Relaxed structures: Fm-3m LiF(100) on R-3m KDyS2(10-14)

9 cells of LiF(100) on 2 of KDyS2(10-14), with [01-1] along [1-210]; the film is strained by +2.5% and −4.5% in the plane and +0.7% along its normal. The learned potential PET-MAD placed the film on the substrate, for up to three pairs of terminations. DFT then relaxed up to 6 Å on each side of the interface, with the rest of the substrate held and the rest of the film rigid, and the same atoms of each slab alone.

The interface (14 Dy, 81 F, 14 K, 81 Li and 28 S atoms), relaxed in r2SCAN+rVV10:
218
Lattice="8.0367 0 0 0 8.6279 0 0 0 50.4" pbc="T T F"
K 0.005 5.969 6.882
K 4.024 5.969 6.882
S 2.012 8.453 6.877
S 6.03 8.453 6.877
S 2.011 3.482 7.228
S 6.029 3.482 7.228
Dy 0 1.564 7.261
Dy 4.018 1.564 7.261
S 0.001 1.685 9.906
S 4.019 1.685 9.906
Dy 2.009 3.602 9.977
Dy 6.027 3.602 9.977
K 2.011 7.853 9.979
K 6.029 7.853 9.979
S 0 5.452 10.156
S 4.018 5.452 10.156
S 2.009 3.582 12.754
S 6.028 3.582 12.754
K 0 1.142 12.935
K 4.018 1.142 12.935
Dy 0 5.456 12.935
Dy 4.018 5.456 12.935
S 2.009 7.329 13.116
S 6.028 7.329 13.116
S 0 5.454 15.688
S 4.018 5.454 15.688
K 2.009 3.013 15.869
K 6.028 3.013 15.869
Dy 2.009 7.327 15.869
Dy 6.028 7.327 15.869
S 0 0.573 16.05
S 4.018 0.573 16.05
S 2.009 7.325 18.622
S 6.028 7.325 18.622
Dy 0 0.571 18.803
Dy 4.018 0.571 18.803
K 0 4.885 18.803
K 4.018 4.885 18.803
S 2.009 2.444 18.984
S 6.028 2.444 18.984
S 4.025 0.572 21.573
S 8.035 0.572 21.573
Dy 2.012 2.431 21.728
K 2.013 6.77 21.664
Dy 6.03 2.435 21.751
K 6.033 6.773 21.753
S 0.001 4.311 21.862
S 4.025 4.311 21.858
S 2.015 2.496 24.474
S 6.032 2.539 24.555
Dy 0.03 4.424 24.558
Dy 4 4.425 24.553
S 2.015 6.255 24.641
K 0.002 0.07 24.769
K 4.026 0.069 24.77
S 6.033 6.183 24.878
F 0.544 4.296 26.88
F 3.506 4.295 26.875
Li 2.028 2.759 27.025
Li 2.027 5.95 27.079
F 3.396 1.412 27.449
Li 4.806 5.869 27.401
Li 7.29 5.868 27.415
F 0.663 1.412 27.455
Li 4.776 2.844 27.457
Li 7.322 2.845 27.474
F 0.654 7.27 27.509
F 3.405 7.27 27.504
Li 2.029 0.019 27.598
F 6.049 1.413 27.634
F 6.046 4.324 27.606
Li 4.737 0.029 27.735
Li 7.361 0.029 27.739
F 6.049 7.299 27.718
F 2.03 2.948 29.425
F 2.03 5.729 29.415
F 2.03 0.035 29.519
Li 0.71 1.506 29.489
Li 3.35 1.507 29.487
F 4.68 2.919 29.508
F 7.417 2.92 29.508
Li 6.046 4.348 29.492
F 4.683 5.759 29.521
F 7.414 5.758 29.521
Li 0.7 7.178 29.487
Li 3.359 7.177 29.484
F 4.687 0.045 29.606
F 7.409 0.045 29.608
Li 6.047 1.489 29.572
Li 0.703 4.343 29.554
Li 3.358 4.344 29.553
Li 6.046 7.196 29.592
Li 2.03 0.03 31.509
Li 4.695 0.034 31.534
Li 7.401 0.034 31.535
F 0.701 1.486 31.527
F 3.359 1.486 31.527
F 6.048 1.485 31.542
Li 2.03 2.903 31.537
Li 4.705 2.91 31.529
Li 7.39 2.911 31.529
F 0.701 4.343 31.527
F 3.36 4.343 31.527
F 6.049 4.342 31.527
Li 2.03 5.784 31.542
Li 4.706 5.776 31.528
Li 7.391 5.776 31.526
F 0.701 7.204 31.524
F 3.36 7.204 31.523
F 6.049 7.209 31.543
F 2.03 0.031 33.533
F 4.709 0.031 33.533
F 7.388 0.031 33.533
Li 0.691 1.469 33.533
Li 3.37 1.469 33.533
Li 6.049 1.469 33.533
F 2.03 2.907 33.533
F 4.709 2.907 33.533
F 7.388 2.907 33.533
Li 0.691 4.345 33.533
Li 3.37 4.345 33.533
Li 6.049 4.345 33.533
F 2.03 5.783 33.533
F 4.709 5.783 33.533
F 7.388 5.783 33.533
Li 0.691 7.221 33.533
Li 3.37 7.221 33.533
Li 6.049 7.221 33.533
Li 2.03 0.031 35.53
Li 4.709 0.031 35.53
Li 7.388 0.031 35.53
F 0.691 1.469 35.53
F 3.37 1.469 35.53
F 6.049 1.469 35.53
Li 2.03 2.907 35.53
Li 4.709 2.907 35.53
Li 7.388 2.907 35.53
F 0.691 4.345 35.53
F 3.37 4.345 35.53
F 6.049 4.345 35.53
Li 2.03 5.783 35.53
Li 4.709 5.783 35.53
Li 7.388 5.783 35.53
F 0.691 7.221 35.53
F 3.37 7.221 35.53
F 6.049 7.221 35.53
F 2.03 0.031 37.528
F 4.709 0.031 37.528
F 7.388 0.031 37.528
Li 0.691 1.469 37.528
Li 3.37 1.469 37.528
Li 6.049 1.469 37.528
F 2.03 2.907 37.528
F 4.709 2.907 37.528
F 7.388 2.907 37.528
Li 0.691 4.345 37.528
Li 3.37 4.345 37.528
Li 6.049 4.345 37.528
F 2.03 5.783 37.528
F 4.709 5.783 37.528
F 7.388 5.783 37.528
Li 0.691 7.221 37.528
Li 3.37 7.221 37.528
Li 6.049 7.221 37.528
Li 2.03 0.031 39.525
Li 4.709 0.031 39.525
Li 7.388 0.031 39.525
F 0.691 1.469 39.525
F 3.37 1.469 39.525
F 6.049 1.469 39.525
Li 2.03 2.907 39.525
Li 4.709 2.907 39.525
Li 7.388 2.907 39.525
F 0.691 4.345 39.525
F 3.37 4.345 39.525
F 6.049 4.345 39.525
Li 2.03 5.783 39.525
Li 4.709 5.783 39.525
Li 7.388 5.783 39.525
F 0.691 7.221 39.525
F 3.37 7.221 39.525
F 6.049 7.221 39.525
F 2.034 0.031 41.524
F 4.713 0.031 41.524
F 7.392 0.031 41.524
Li 0.696 1.471 41.531
Li 3.375 1.471 41.531
Li 6.053 1.471 41.531
F 2.034 2.907 41.524
F 4.713 2.907 41.524
F 7.392 2.907 41.524
Li 0.696 4.347 41.531
Li 3.375 4.347 41.531
Li 6.053 4.347 41.531
F 2.034 5.783 41.524
F 4.713 5.783 41.524
F 7.392 5.783 41.524
Li 0.696 7.223 41.531
Li 3.375 7.223 41.531
Li 6.053 7.223 41.531
Li 2.033 0.029 43.474
Li 4.712 0.029 43.474
Li 7.391 0.029 43.474
Li 2.033 2.905 43.474
Li 4.712 2.905 43.474
Li 7.391 2.905 43.474
Li 2.033 5.781 43.474
Li 4.712 5.781 43.474
Li 7.391 5.781 43.474
F 0.696 1.469 43.557
F 3.375 1.469 43.557
F 6.054 1.469 43.557
F 0.696 4.345 43.557
F 3.375 4.345 43.557
F 6.054 4.345 43.557
F 0.696 7.221 43.557
F 3.375 7.221 43.557
F 6.054 7.221 43.557

The strained slab of Fm-3m LiF(100) alone (81 F and 81 Li atoms), relaxed in r2SCAN+rVV10:
162
Lattice="8.0367 0 0 0 8.6279 0 0 0 30.24" pbc="T T F"
F 0.696 1.471 7.105
F 3.375 1.471 7.105
F 6.054 1.47 7.105
F 0.696 4.347 7.105
F 3.375 4.347 7.105
F 6.054 4.346 7.105
F 0.696 7.223 7.105
F 3.375 7.223 7.105
F 6.054 7.223 7.105
Li 2.035 0.032 7.164
Li 4.714 0.032 7.164
Li 7.393 0.032 7.164
Li 2.035 2.908 7.165
Li 4.714 2.908 7.165
Li 7.393 2.908 7.164
Li 2.035 5.783 7.165
Li 4.714 5.784 7.165
Li 7.393 5.784 7.165
F 2.035 0.033 9.126
F 4.714 0.033 9.126
F 7.393 0.033 9.126
Li 0.695 1.471 9.114
Li 3.374 1.471 9.114
Li 6.053 1.47 9.115
F 2.035 2.909 9.126
F 4.714 2.909 9.126
F 7.393 2.909 9.126
Li 0.695 4.347 9.115
Li 3.374 4.347 9.116
Li 6.053 4.346 9.113
F 2.035 5.785 9.126
F 4.714 5.785 9.126
F 7.393 5.785 9.126
Li 0.695 7.223 9.113
Li 3.373 7.223 9.114
Li 6.053 7.222 9.116
Li 2.033 0.033 11.123
Li 4.712 0.033 11.124
Li 7.391 0.033 11.124
F 0.695 1.471 11.124
F 3.374 1.471 11.124
F 6.053 1.471 11.124
Li 2.033 2.908 11.125
Li 4.712 2.909 11.124
Li 7.391 2.909 11.124
F 0.695 4.347 11.124
F 3.374 4.347 11.124
F 6.053 4.347 11.124
Li 2.033 5.786 11.125
Li 4.712 5.785 11.124
Li 7.391 5.785 11.124
F 0.695 7.223 11.124
F 3.374 7.223 11.124
F 6.053 7.223 11.124
F 2.033 0.034 13.124
F 4.712 0.034 13.124
F 7.391 0.034 13.124
Li 0.693 1.472 13.124
Li 3.372 1.472 13.124
Li 6.051 1.472 13.124
F 2.033 2.91 13.124
F 4.712 2.91 13.124
F 7.391 2.91 13.124
Li 0.693 4.348 13.124
Li 3.372 4.348 13.124
Li 6.051 4.348 13.124
F 2.033 5.786 13.124
F 4.712 5.786 13.124
F 7.391 5.786 13.124
Li 0.693 7.224 13.124
Li 3.372 7.224 13.124
Li 6.051 7.224 13.124
Li 2.033 0.034 15.121
Li 4.712 0.034 15.121
Li 7.391 0.034 15.121
F 0.693 1.472 15.121
F 3.372 1.472 15.121
F 6.051 1.472 15.121
Li 2.033 2.91 15.121
Li 4.712 2.91 15.121
Li 7.391 2.91 15.121
F 0.693 4.348 15.121
F 3.372 4.348 15.121
F 6.051 4.348 15.121
Li 2.033 5.786 15.121
Li 4.712 5.786 15.121
Li 7.391 5.786 15.121
F 0.693 7.224 15.121
F 3.372 7.224 15.121
F 6.051 7.224 15.121
F 2.033 0.034 17.119
F 4.712 0.034 17.119
F 7.391 0.034 17.119
Li 0.693 1.472 17.119
Li 3.372 1.472 17.119
Li 6.051 1.472 17.119
F 2.033 2.91 17.119
F 4.712 2.91 17.119
F 7.391 2.91 17.119
Li 0.693 4.348 17.119
Li 3.372 4.348 17.119
Li 6.051 4.348 17.119
F 2.033 5.786 17.119
F 4.712 5.786 17.119
F 7.391 5.786 17.119
Li 0.693 7.224 17.119
Li 3.372 7.224 17.119
Li 6.051 7.224 17.119
Li 2.033 0.034 19.116
Li 4.712 0.034 19.116
Li 7.391 0.034 19.116
F 0.693 1.472 19.116
F 3.372 1.472 19.116
F 6.051 1.472 19.116
Li 2.033 2.91 19.116
Li 4.712 2.91 19.116
Li 7.391 2.91 19.116
F 0.693 4.348 19.116
F 3.372 4.348 19.116
F 6.051 4.348 19.116
Li 2.033 5.786 19.116
Li 4.712 5.786 19.116
Li 7.391 5.786 19.116
F 0.693 7.224 19.116
F 3.372 7.224 19.116
F 6.051 7.224 19.116
F 2.036 0.033 21.115
F 4.715 0.033 21.115
F 7.394 0.033 21.115
Li 0.698 1.473 21.122
Li 3.377 1.473 21.122
Li 6.056 1.473 21.122
F 2.036 2.909 21.115
F 4.715 2.909 21.115
F 7.394 2.909 21.115
Li 0.698 4.349 21.122
Li 3.377 4.349 21.122
Li 6.056 4.349 21.122
F 2.036 5.785 21.115
F 4.715 5.785 21.115
F 7.394 5.785 21.115
Li 0.698 7.225 21.122
Li 3.377 7.225 21.122
Li 6.056 7.225 21.122
Li 2.035 0.032 23.066
Li 4.714 0.032 23.066
Li 7.393 0.032 23.066
F 0.698 1.472 23.149
F 3.377 1.472 23.149
F 6.056 1.472 23.149
Li 2.035 2.908 23.066
Li 4.714 2.908 23.066
Li 7.393 2.908 23.066
F 0.698 4.348 23.149
F 3.377 4.348 23.149
F 6.056 4.348 23.149
Li 2.035 5.784 23.066
Li 4.714 5.784 23.066
Li 7.393 5.784 23.066
F 0.698 7.224 23.149
F 3.377 7.224 23.149
F 6.056 7.224 23.149
